Relaxed structures from a DFT study of these cases:
- an O vacancy with added 2 H near the interface of orthorhombic Hf0.5Zr0.5O2(100) on amorphous SiO2
- an O vacancy near the interface of orthorhombic Hf0.5Zr0.5O2(100) on amorphous SiO2

They can include metastable forms and reference structures, such as a clean host or a free molecule. Learned potentials proposed many of the starting structures, and made any amorphous part.

A periodic cell (H2Hf25O173Si37Zr25, charge +2), relaxed in r2SCAN:
262
Lattice="11.3069 0 0 0.0483 11.343 0 0 0 25.8547" pbc="T T T"
O 11.166 10.276 0.024
O 6.71 1.066 0.157
O 2.853 6.003 0.162
O 4.926 7.645 0.21
O 7.244 8.83 0.246
O 9.286 1.881 0.284
O 0.314 6.766 0.316
O 4.848 4.101 0.41
O 2.428 10.911 0.365
Zr 2.416 1.836 0.934
Zr 9.097 4.114 0.928
Hf 1.069 4.956 0.907
Hf 3.535 9.278 1.016
Zr 11.279 8.604 1.165
Zr 4.629 5.837 1.276
Zr 6.814 10.686 1.252
Hf 10.454 0.607 1.418
Hf 5.901 2.77 1.353
Hf 8.218 7.394 1.386
O 8.783 10.73 1.738
O 4.241 1.586 1.779
O 10.902 3.686 1.819
O 6.58 6.189 1.852
O 1.845 8.443 1.877
O 7.679 3.321 2.425
O 2.022 3.414 2.442
O 5.312 10.092 2.405
O 0.925 1.089 2.452
O 9.903 7.925 2.546
O 8.887 5.607 2.583
O 4.154 7.923 2.644
O 6.481 1.02 2.743
O 3.221 5.591 2.68
O 11.031 10.23 2.676
O 0.701 6.123 2.948
O 5.282 4.01 3.021
O 7.473 8.665 2.969
O 3.001 10.729 3.044
O 9.778 1.615 3.106
Zr 4.588 0.509 3.605
Zr 0.258 2.852 3.596
Zr 7.045 5.115 3.634
Zr 2.412 7.329 3.596
Zr 9.255 9.698 3.693
Hf 5.632 8.596 3.944
Hf 7.941 1.816 3.998
Hf 3.419 4.078 4.015
Hf 10.3 6.299 3.997
Hf 1.244 10.886 3.966
O 3.48 1.983 4.471
O 10.325 4.237 4.516
O 5.81 6.535 4.475
O 1.233 8.79 4.504
O 8.087 11.103 4.535
O 0.501 1.283 5.025
O 9.565 8.091 5.045
O 5.055 10.342 5.045
O 7.289 3.556 5.06
O 2.742 5.819 5.142
O 8.457 5.83 5.221
O 6.169 1.3 5.338
O 1.668 3.562 5.253
O 3.929 8.09 5.261
O 10.695 10.385 5.261
O 4.673 4.255 5.732
O 0.163 6.513 5.749
O 6.95 8.82 5.681
O 2.451 11.072 5.738
O 9.157 2.02 5.76
Zr 0.068 8.631 6.244
Zr 2.302 1.796 6.274
Zr 9.107 4.083 6.27
Zr 4.567 6.351 6.265
Zr 6.855 10.894 6.273
Hf 10.349 0.627 6.58
Hf 5.862 2.882 6.643
Hf 8.113 7.435 6.559
Hf 3.649 9.679 6.605
Hf 1.362 5.137 6.66
O 6.428 6.229 7.112
O 4.13 1.751 7.215
O 10.941 3.993 7.187
O 1.919 8.558 7.152
O 8.668 10.843 7.197
O 0.799 1.129 7.586
O 9.875 7.962 7.631
O 7.62 3.452 7.722
O 3.142 5.657 7.729
O 5.409 10.242 7.695
O 11.017 10.207 7.815
O 8.792 5.7 7.85
O 4.28 7.987 7.87
O 6.528 1.17 7.987
O 1.982 3.39 7.966
O 7.511 8.548 8.341
O 9.758 1.79 8.433
O 5.253 3.961 8.439
O 0.752 6.271 8.422
O 3.061 10.816 8.399
Zr 0.15 2.897 8.938
Zr 6.944 5.24 8.893
Zr 2.496 7.446 8.879
Zr 9.21 9.739 8.902
Zr 4.747 0.641 8.96
Hf 10.178 6.464 9.136
Hf 1.186 10.841 9.081
Hf 7.919 1.95 9.335
Hf 3.447 4.028 9.313
Hf 5.697 8.734 9.274
O 5.686 6.63 9.691
O 1.174 8.764 9.657
O 10.408 4.449 9.897
O 3.543 1.957 10.009
O 8.298 11.32 9.998
O 0.667 1.226 10.082
O 9.701 8.158 10.245
O 2.701 5.802 10.304
O 5.075 10.466 10.345
O 7.314 3.731 10.416
O 8.434 6.016 10.403
O 10.706 10.453 10.357
O 3.886 8.2 10.546
O 6.198 1.478 10.647
O 1.649 3.506 10.663
O 7.062 9.011 10.904
O 9.204 2.268 11.143
O 4.655 4.322 11.073
O 2.108 10.738 11.159
Zr 4.505 6.419 11.44
O 0.077 6.614 11.362
Zr 2.182 1.492 11.5
Zr 9.049 4.314 11.493
Zr 0.337 8.927 11.516
Hf 9.98 0.471 11.668
Zr 6.761 11.004 11.707
Hf 1.407 5.117 11.833
Hf 8.267 7.641 11.795
Hf 5.921 3.066 12.115
O 6.444 6.438 12.135
H 10.768 6.652 12.124
Hf 3.462 9.565 12.174
O 0.297 1.555 12.592
O 10.914 4.095 12.573
O 8.488 11.151 12.627
O 9.979 8.247 12.846
O 3.496 0.924 12.924
O 2.989 5.838 12.911
O 8.856 5.878 12.996
O 11.016 10.436 13.002
O 5.25 10.381 13.147
O 6.086 1.304 13.161
O 7.477 3.882 13.206
O 4.646 7.756 13.163
O 1.884 3.41 13.334
Si 0.277 2.911 13.442
O 7.34 8.36 13.496
O 4.529 3.431 13.575
Si 6.16 7.304 13.551
Si 4.816 0.493 13.806
O 0.866 5.96 14.019
Si 10.372 9.33 14.021
O 2.715 9.851 14.032
Si 7.858 5.212 14.138
Si 3.199 3.523 14.438
Si 2.459 6.181 14.446
H 0.198 6.557 14.385
O 6.541 6.094 14.601
O 0.39 8.637 14.686
O 11.004 2.69 14.877
Si 1.941 8.987 15.121
O 9.269 9.604 15.15
O 2.998 4.911 15.257
O 2.666 7.523 15.252
O 4.731 0.665 15.422
O 2.838 2.342 15.473
O 8.733 4.992 15.468
O 0.323 0.291 15.962
Si 11.018 1.76 16.208
Si 4.076 1.819 16.393
O 9.575 7.337 16.407
O 5.018 3.152 16.531
O 9.468 1.568 16.601
Si 9.255 8.923 16.648
O 1.82 9.615 16.609
Si 9.409 5.759 16.745
O 10.805 5.001 17.059
Si 0.577 10.511 17.14
O 0.518 2.613 17.315
O 7.466 3.091 17.298
O 7.834 9.11 17.436
O 10.52 9.639 17.384
Si 6.006 3.588 17.749
O 3.638 1.386 17.887
Si 8.652 2.173 17.86
Si 11.068 3.792 18.136
O 6.067 5.165 18.145
O 8.602 5.584 18.102
O 0.92 11.312 18.495
O 8.014 0.953 18.686
O 9.7 3.097 18.696
Si 7.087 8.904 18.907
O 5.533 2.741 19.036
Si 7.308 5.804 19.017
O 5.47 9.052 19.169
O 0.659 4.307 19.34
O 7.311 7.372 19.324
Si 4.231 1.837 19.356
O 1.256 6.89 19.675
O 7.803 9.954 19.901
Si 8.443 0.067 19.967
Si 0.319 10.943 19.96
O 10.074 11.275 19.986
O 4.704 0.521 20.134
O 0.534 9.364 20.076
O 3.27 2.649 20.392
O 7.457 5.029 20.415
Si 1.151 5.426 20.368
O 3.073 8.719 20.375
Si 1.54 8.224 20.561
Si 4.68 8.777 20.589
O 2.622 5.096 20.916
O 0.974 0.433 21.13
O 5.07 4.344 21.191
O 8.015 0.866 21.278
O 5.173 7.42 21.332
Si 3.556 3.901 21.422
Si 4.684 0.14 21.714
Si 6.57 4.591 21.694
O 0.167 5.511 21.656
O 5.054 9.912 21.688
O 1.086 7.921 22.093
O 7.207 3.233 22.266
O 3.256 0.406 22.365
Si 7.239 1.637 22.429
Si 1.685 0.642 22.549
O 5.752 1.021 22.545
O 6.484 5.749 22.828
Si 0.443 6.609 22.82
Si 5.45 7 22.875
O 3.369 3.67 23.023
O 1.389 2.122 23.141
O 4.073 6.663 23.646
O 10.389 6.775 23.671
O 6.16 8.2 23.731
O 1.217 10.912 23.663
O 8.086 1.379 23.79
O 1.59 6.181 23.864
Si 2.501 2.842 24.113
Si 2.808 6.923 24.65
O 3.302 1.728 24.957
O 2.633 8.456 25.151
Si 5.869 8.665 25.23
Si 1.123 11.1 25.246
Si 7.91 1.899 25.278
Si 10.171 6.441 25.254
O 1.859 3.577 25.471
O 10.663 4.785 25.5
O 7.417 3.402 25.639
O 5.194 10.092 25.618
O 0.581 1.226 25.778
O 8.624 5.897 25.811
O 9.666 7.988 25.846

A periodic cell (H2Hf25O173Si37Zr25, charge +2), relaxed in r2SCAN:
262
Lattice="11.3069 0 0 0.0483 11.343 0 0 0 25.8547" pbc="T T T"
O 11.17 10.283 0.016
O 6.718 1.072 0.145
O 2.856 6.009 0.157
O 4.929 7.651 0.204
O 7.246 8.835 0.242
O 9.291 1.892 0.287
O 0.318 6.773 0.313
O 4.85 4.105 0.409
O 2.431 10.917 0.356
Zr 2.419 1.842 0.928
Zr 9.101 4.122 0.927
Hf 1.072 4.963 0.904
Hf 3.539 9.285 1.011
Zr 11.283 8.611 1.159
Zr 6.819 10.694 1.243
Hf 5.905 2.775 1.35
Zr 4.632 5.844 1.27
Hf 10.458 0.613 1.413
Hf 8.222 7.399 1.382
O 8.787 10.734 1.731
O 4.246 1.587 1.769
O 10.907 3.692 1.817
O 6.583 6.192 1.849
O 1.849 8.447 1.872
O 0.929 1.094 2.447
O 7.684 3.326 2.425
O 2.026 3.418 2.439
O 5.319 10.094 2.396
O 9.909 7.929 2.542
O 8.892 5.613 2.578
O 4.158 7.925 2.635
O 6.486 1.024 2.734
O 3.227 5.593 2.674
O 11.035 10.235 2.67
O 0.705 6.125 2.944
O 5.287 4.007 3.021
O 7.478 8.665 2.966
O 3.005 10.73 3.033
O 9.783 1.618 3.104
Zr 4.592 0.511 3.596
Zr 0.262 2.856 3.592
Zr 7.048 5.117 3.631
Zr 2.417 7.332 3.589
Zr 9.26 9.703 3.688
Hf 5.636 8.596 3.936
Hf 7.945 1.821 3.995
Hf 3.423 4.079 4.01
Hf 10.304 6.304 3.992
Hf 1.249 10.888 3.958
O 3.48 1.982 4.459
O 10.328 4.241 4.511
O 5.808 6.534 4.471
O 1.237 8.791 4.498
O 8.088 11.105 4.525
O 0.506 1.286 5.021
O 9.57 8.095 5.041
O 5.058 10.342 5.033
O 7.293 3.56 5.061
O 2.744 5.82 5.136
O 1.672 3.564 5.25
O 8.46 5.834 5.211
O 3.928 8.09 5.249
O 6.172 1.305 5.331
O 10.7 10.389 5.255
O 4.672 4.253 5.737
O 0.164 6.515 5.749
O 6.953 8.819 5.673
O 2.453 11.071 5.728
O 9.161 2.021 5.757
Zr 0.074 8.635 6.24
Zr 2.305 1.796 6.266
Zr 9.113 4.086 6.264
Zr 4.561 6.352 6.261
Zr 6.857 10.895 6.263
Hf 10.363 0.631 6.575
Hf 5.861 2.881 6.645
Hf 8.122 7.436 6.551
Hf 3.648 9.674 6.593
Hf 1.362 5.139 6.656
O 6.428 6.23 7.105
O 1.921 8.546 7.148
O 4.135 1.742 7.196
O 10.949 3.984 7.176
O 8.673 10.842 7.184
O 0.811 1.134 7.587
O 9.884 7.964 7.628
O 7.622 3.45 7.723
O 3.136 5.66 7.725
O 5.408 10.233 7.675
O 8.793 5.704 7.831
O 11.031 10.214 7.81
O 4.282 7.98 7.857
O 6.531 1.162 7.979
O 1.992 3.393 7.964
O 7.517 8.542 8.335
O 9.767 1.777 8.425
O 0.751 6.258 8.436
O 3.062 10.807 8.385
O 5.245 3.953 8.466
Zr 4.737 0.63 8.939
Zr 0.164 2.903 8.941
Zr 6.94 5.25 8.875
Zr 2.498 7.444 8.883
Zr 9.221 9.741 8.883
Hf 10.173 6.459 9.137
Hf 1.194 10.847 9.093
Hf 7.94 1.937 9.308
Hf 3.423 4.025 9.329
Hf 5.697 8.723 9.258
O 5.673 6.605 9.691
O 1.181 8.771 9.664
O 10.345 4.417 9.847
O 3.531 1.949 9.98
O 8.31 11.311 9.987
O 0.644 1.228 10.085
O 9.683 8.168 10.237
O 2.739 5.803 10.309
O 5.092 10.461 10.311
O 7.293 3.724 10.421
O 8.416 6.013 10.386
O 10.716 10.441 10.351
O 3.892 8.205 10.518
O 6.209 1.458 10.627
O 1.633 3.526 10.672
O 7.05 9.01 10.902
O 9.166 2.261 11.144
O 4.608 4.245 11.173
O 2.164 10.782 11.162
O 11.292 6.582 11.292
Zr 2.168 1.547 11.494
Zr 9.069 4.316 11.481
Zr 4.475 6.431 11.461
Zr 0.277 8.886 11.509
Hf 9.973 0.464 11.654
Zr 6.757 10.98 11.697
Hf 8.257 7.632 11.788
Hf 1.416 5.215 11.903
Hf 5.988 3.05 11.98
O 6.419 6.449 12.135
H 10.78 6.611 12.134
Hf 3.452 9.528 12.161
O 10.893 4.065 12.532
O 0.275 1.54 12.592
O 8.466 11.169 12.619
O 9.938 8.252 12.838
O 3.513 1.161 12.953
O 3.123 5.757 12.973
O 8.829 5.878 12.969
O 10.983 10.419 12.966
O 4.646 7.827 13.128
O 5.177 10.476 13.101
O 6.088 1.383 13.169
O 7.42 3.899 13.214
O 1.884 3.358 13.335
Si 0.248 2.907 13.423
Si 6.14 7.329 13.542
O 7.32 8.383 13.486
O 0.843 5.987 13.741
Si 4.798 0.588 13.785
O 4.542 3.553 13.906
Si 10.344 9.328 14.019
O 2.677 9.869 13.986
Si 7.843 5.233 14.122
Si 2.291 6.186 14.387
Si 3.001 3.556 14.569
O 6.511 6.109 14.591
H 5.15 3.716 14.653
O 0.358 8.709 14.704
O 11.005 2.707 14.873
Si 1.915 8.993 15.09
O 9.233 9.624 15.138
O 2.621 7.525 15.18
O 2.723 4.931 15.338
O 4.717 0.717 15.41
O 8.705 5.013 15.456
O 2.765 2.334 15.575
O 0.319 0.31 15.954
Si 11.005 1.772 16.203
Si 4.052 1.814 16.427
O 9.539 7.365 16.417
O 4.99 3.176 16.539
O 9.451 1.58 16.585
Si 9.243 8.951 16.64
O 1.839 9.636 16.582
Si 9.407 5.784 16.72
O 10.791 5.012 17.045
Si 0.586 10.516 17.118
O 0.493 2.621 17.321
O 7.439 3.086 17.275
O 7.826 9.155 17.438
O 10.52 9.659 17.367
Si 8.637 2.181 17.846
Si 6.002 3.607 17.762
O 3.664 1.369 17.921
Si 11.043 3.812 18.127
O 6.061 5.183 18.137
O 8.593 5.587 18.079
O 0.939 11.307 18.48
O 8.002 0.965 18.681
O 9.672 3.115 18.683
Si 7.091 8.928 18.908
O 5.532 2.761 19.044
Si 7.314 5.824 19.003
O 5.475 9.075 19.179
O 0.632 4.322 19.337
O 7.316 7.391 19.31
Si 4.249 1.84 19.387
O 1.252 6.901 19.673
O 7.815 9.968 19.909
Si 0.327 10.954 19.943
Si 8.451 0.084 19.961
O 10.084 11.308 19.963
O 0.524 9.374 20.079
O 4.749 0.538 20.164
O 3.274 2.649 20.407
O 7.45 5.042 20.401
Si 1.138 5.437 20.361
O 3.071 8.731 20.371
Si 1.536 8.236 20.557
Si 4.677 8.787 20.591
O 2.608 5.096 20.905
O 0.989 0.44 21.116
O 5.061 4.365 21.185
O 8.025 0.881 21.274
O 5.171 7.426 21.326
Si 3.551 3.915 21.424
Si 4.7 0.142 21.741
Si 6.566 4.603 21.681
O 0.16 5.524 21.653
O 5.045 9.911 21.704
O 1.089 7.931 22.091
O 7.194 3.239 22.249
O 3.266 0.425 22.369
Si 7.251 1.646 22.43
Si 1.69 0.652 22.54
O 5.775 1.007 22.578
O 6.488 5.757 22.819
Si 0.443 6.62 22.817
Si 5.452 7.007 22.869
O 3.369 3.687 23.025
O 1.391 2.132 23.132
O 4.076 6.669 23.64
O 10.391 6.785 23.67
O 6.165 8.204 23.726
O 1.22 10.923 23.654
O 8.113 1.407 23.784
O 1.592 6.188 23.858
Si 2.5 2.851 24.109
Si 2.81 6.93 24.644
O 3.302 1.736 24.951
O 2.635 8.462 25.146
Si 5.873 8.671 25.225
Si 1.126 11.107 25.238
Si 7.919 1.911 25.275
Si 10.173 6.448 25.251
O 1.859 3.583 25.468
O 10.666 4.792 25.498
O 7.42 3.411 25.639
O 5.198 10.098 25.61
O 0.584 1.232 25.772
O 8.627 5.903 25.807
O 9.669 7.995 25.844

A periodic cell (H2Hf25O173Si37Zr25, charge +2), relaxed in r2SCAN:
262
Lattice="11.3069 0 0 0.0483 11.343 0 0 0 25.8547" pbc="T T T"
O 11.182 10.279 0.024
O 6.731 1.066 0.154
O 2.865 6.007 0.154
O 4.941 7.65 0.199
O 7.259 8.833 0.24
O 9.303 1.885 0.292
O 0.33 6.772 0.309
O 4.862 4.097 0.409
O 2.444 10.914 0.359
Zr 2.433 1.84 0.93
Zr 9.115 4.117 0.925
Hf 1.084 4.964 0.911
Hf 3.55 9.279 1.006
Zr 11.294 8.606 1.163
Zr 6.833 10.687 1.25
Zr 4.647 5.841 1.26
Hf 10.471 0.609 1.42
Hf 5.918 2.769 1.354
Hf 8.232 7.395 1.38
O 8.801 10.73 1.737
O 4.259 1.583 1.775
O 10.919 3.685 1.821
O 6.596 6.185 1.846
O 1.862 8.442 1.871
O 7.7 3.318 2.43
O 2.039 3.412 2.442
O 5.331 10.091 2.401
O 0.942 1.091 2.457
O 9.918 7.924 2.545
O 8.903 5.605 2.571
O 4.176 7.92 2.629
O 6.5 1.02 2.743
O 3.243 5.586 2.663
O 11.048 10.231 2.679
O 0.718 6.118 2.931
O 5.304 4 3.021
O 7.491 8.667 2.962
O 3.018 10.73 3.04
O 9.796 1.609 3.114
Zr 4.607 0.505 3.601
Zr 0.271 2.853 3.598
Zr 7.069 5.105 3.626
Zr 2.439 7.325 3.583
Zr 9.27 9.7 3.691
Hf 5.652 8.597 3.936
Hf 7.959 1.813 4.006
Hf 3.439 4.072 4.002
Hf 10.316 6.295 3.983
Hf 1.263 10.893 3.963
O 3.499 1.977 4.468
O 10.337 4.238 4.513
O 5.824 6.527 4.457
O 1.263 8.796 4.492
O 8.099 11.096 4.532
O 0.52 1.287 5.042
O 9.59 8.093 5.048
O 5.075 10.337 5.038
O 7.311 3.555 5.068
O 2.768 5.81 5.12
O 1.687 3.558 5.239
O 8.475 5.835 5.208
O 3.94 8.086 5.236
O 6.193 1.294 5.347
O 10.718 10.389 5.27
O 4.696 4.241 5.729
O 0.191 6.518 5.71
O 6.972 8.802 5.675
O 2.465 11.072 5.734
O 9.181 2.014 5.766
Zr 4.608 6.343 6.227
Zr 0.098 8.627 6.21
Zr 2.328 1.803 6.265
Zr 9.116 4.09 6.276
Zr 6.87 10.879 6.274
Hf 10.378 0.636 6.592
Hf 1.375 5.141 6.636
Hf 8.16 7.429 6.569
Hf 3.652 9.668 6.594
Hf 5.876 2.871 6.659
O 6.455 6.224 7.103
O 4.15 1.737 7.204
O 10.96 3.992 7.169
O 1.939 8.506 7.152
O 8.705 10.832 7.181
O 0.836 1.147 7.62
O 7.636 3.439 7.736
O 3.175 5.647 7.692
O 9.939 7.96 7.652
O 5.409 10.228 7.674
O 8.805 5.697 7.836
O 4.332 7.959 7.822
O 11.087 10.203 7.857
O 6.548 1.146 7.999
O 2.003 3.405 7.952
O 7.538 8.56 8.325
O 9.779 1.773 8.431
O 0.78 6.271 8.369
O 3.063 10.802 8.379
O 5.258 3.943 8.469
Zr 2.614 7.344 8.834
Zr 0.172 2.937 8.946
Zr 6.955 5.241 8.883
H 0.514 8.684 8.904
Zr 9.221 9.754 8.895
Zr 4.749 0.617 8.954
Hf 1.222 10.978 9.133
Hf 10.217 6.431 9.183
Hf 7.956 1.935 9.336
Hf 3.434 3.996 9.341
Hf 5.724 8.708 9.265
O 1.182 8.759 9.604
O 5.67 6.598 9.684
O 10.321 4.391 9.853
O 3.51 1.945 9.968
O 8.354 11.303 10
O 0.586 1.28 10.138
O 9.641 8.177 10.233
O 2.768 5.778 10.265
O 5.114 10.434 10.295
O 7.284 3.712 10.438
O 8.41 5.998 10.396
O 10.781 10.384 10.39
O 3.854 8.189 10.484
O 6.208 1.428 10.642
O 1.612 3.558 10.664
O 7.052 8.986 10.906
O 0.028 6.624 11.042
O 2.255 10.882 11.099
O 9.147 2.247 11.178
O 4.61 4.222 11.179
Zr 2.164 1.625 11.531
Zr 9.05 4.316 11.517
Zr 4.449 6.398 11.461
Zr 0.134 8.73 11.569
Hf 9.985 0.44 11.662
Zr 6.743 10.944 11.728
Hf 8.253 7.592 11.818
Hf 1.25 5.332 11.852
Hf 5.981 3.024 11.999
O 6.387 6.438 12.137
Hf 3.389 9.522 12.127
O 10.868 4.061 12.54
O 0.262 1.526 12.622
O 8.46 11.151 12.618
O 3.043 5.798 12.911
O 9.859 8.237 12.912
O 3.526 1.243 12.968
O 8.771 5.859 12.998
O 10.95 10.386 12.98
O 4.606 7.828 13.1
O 5.11 10.488 13.083
O 6.099 1.361 13.192
O 7.385 3.882 13.246
O 1.861 3.337 13.338
Si 0.234 2.908 13.434
Si 6.094 7.328 13.535
O 7.267 8.387 13.485
O 0.784 6.038 13.719
Si 4.782 0.601 13.791
O 4.526 3.587 13.904
O 2.606 9.869 13.939
Si 7.789 5.226 14.149
Si 10.298 9.333 14.057
Si 2.247 6.201 14.343
Si 2.977 3.562 14.554
H 5.12 3.837 14.636
O 6.449 6.106 14.593
O 0.317 8.707 14.729
O 10.978 2.718 14.882
O 2.594 7.535 15.146
Si 1.88 8.996 15.076
O 9.196 9.645 15.179
O 2.688 4.951 15.294
O 4.696 0.726 15.415
O 8.644 5.027 15.49
O 2.759 2.361 15.589
O 0.303 0.315 15.957
Si 10.988 1.776 16.206
Si 4.047 1.836 16.432
O 9.523 7.37 16.434
O 9.436 1.579 16.596
O 4.986 3.194 16.554
O 1.836 9.649 16.565
Si 9.384 5.79 16.735
Si 9.234 8.955 16.672
O 10.767 5.005 17.038
Si 0.585 10.52 17.119
O 0.479 2.621 17.326
O 7.433 3.094 17.291
O 10.524 9.657 17.382
O 7.824 9.158 17.477
Si 5.997 3.617 17.777
O 3.663 1.38 17.926
Si 8.626 2.182 17.858
Si 11.029 3.813 18.127
O 8.598 5.601 18.111
O 6.062 5.192 18.158
O 0.946 11.305 18.483
O 7.989 0.963 18.689
O 9.664 3.113 18.695
Si 7.088 8.93 18.941
Si 7.313 5.828 19.03
O 5.53 2.769 19.059
O 5.47 9.078 19.193
O 0.625 4.328 19.33
O 7.312 7.394 19.349
Si 4.248 1.844 19.393
O 1.245 6.905 19.673
O 7.806 9.975 19.943
Si 0.325 10.957 19.943
Si 8.448 0.089 19.97
O 10.082 11.312 19.955
O 0.516 9.376 20.086
O 4.749 0.54 20.169
O 3.272 2.649 20.415
O 7.452 5.035 20.421
Si 1.135 5.438 20.358
O 3.063 8.732 20.374
Si 1.528 8.237 20.56
Si 4.667 8.787 20.6
O 2.607 5.098 20.9
O 0.983 0.441 21.121
O 5.058 4.369 21.199
O 8.039 0.899 21.28
O 5.165 7.425 21.331
Si 3.547 3.918 21.428
Si 4.698 0.143 21.745
Si 6.563 4.601 21.698
O 0.161 5.521 21.653
O 5.031 9.91 21.715
O 1.085 7.93 22.094
O 7.185 3.239 22.276
O 3.265 0.435 22.372
Si 7.253 1.645 22.44
Si 1.688 0.654 22.543
O 5.781 0.996 22.584
O 6.49 5.761 22.83
Si 0.445 6.617 22.816
Si 5.454 7.01 22.872
O 3.36 3.692 23.028
O 1.387 2.131 23.142
O 4.08 6.67 23.644
O 10.393 6.78 23.671
O 6.17 8.21 23.723
O 1.225 10.921 23.658
O 8.119 1.398 23.792
O 1.595 6.186 23.857
Si 2.5 2.85 24.113
Si 2.812 6.928 24.643
O 3.308 1.736 24.951
O 2.642 8.461 25.146
Si 5.885 8.673 25.222
Si 1.137 11.104 25.242
Si 7.93 1.903 25.282
Si 10.183 6.445 25.252
O 1.867 3.58 25.476
O 10.678 4.79 25.504
O 7.432 3.405 25.644
O 5.21 10.098 25.615
O 0.595 1.228 25.781
O 8.637 5.899 25.806
O 9.68 7.992 25.847
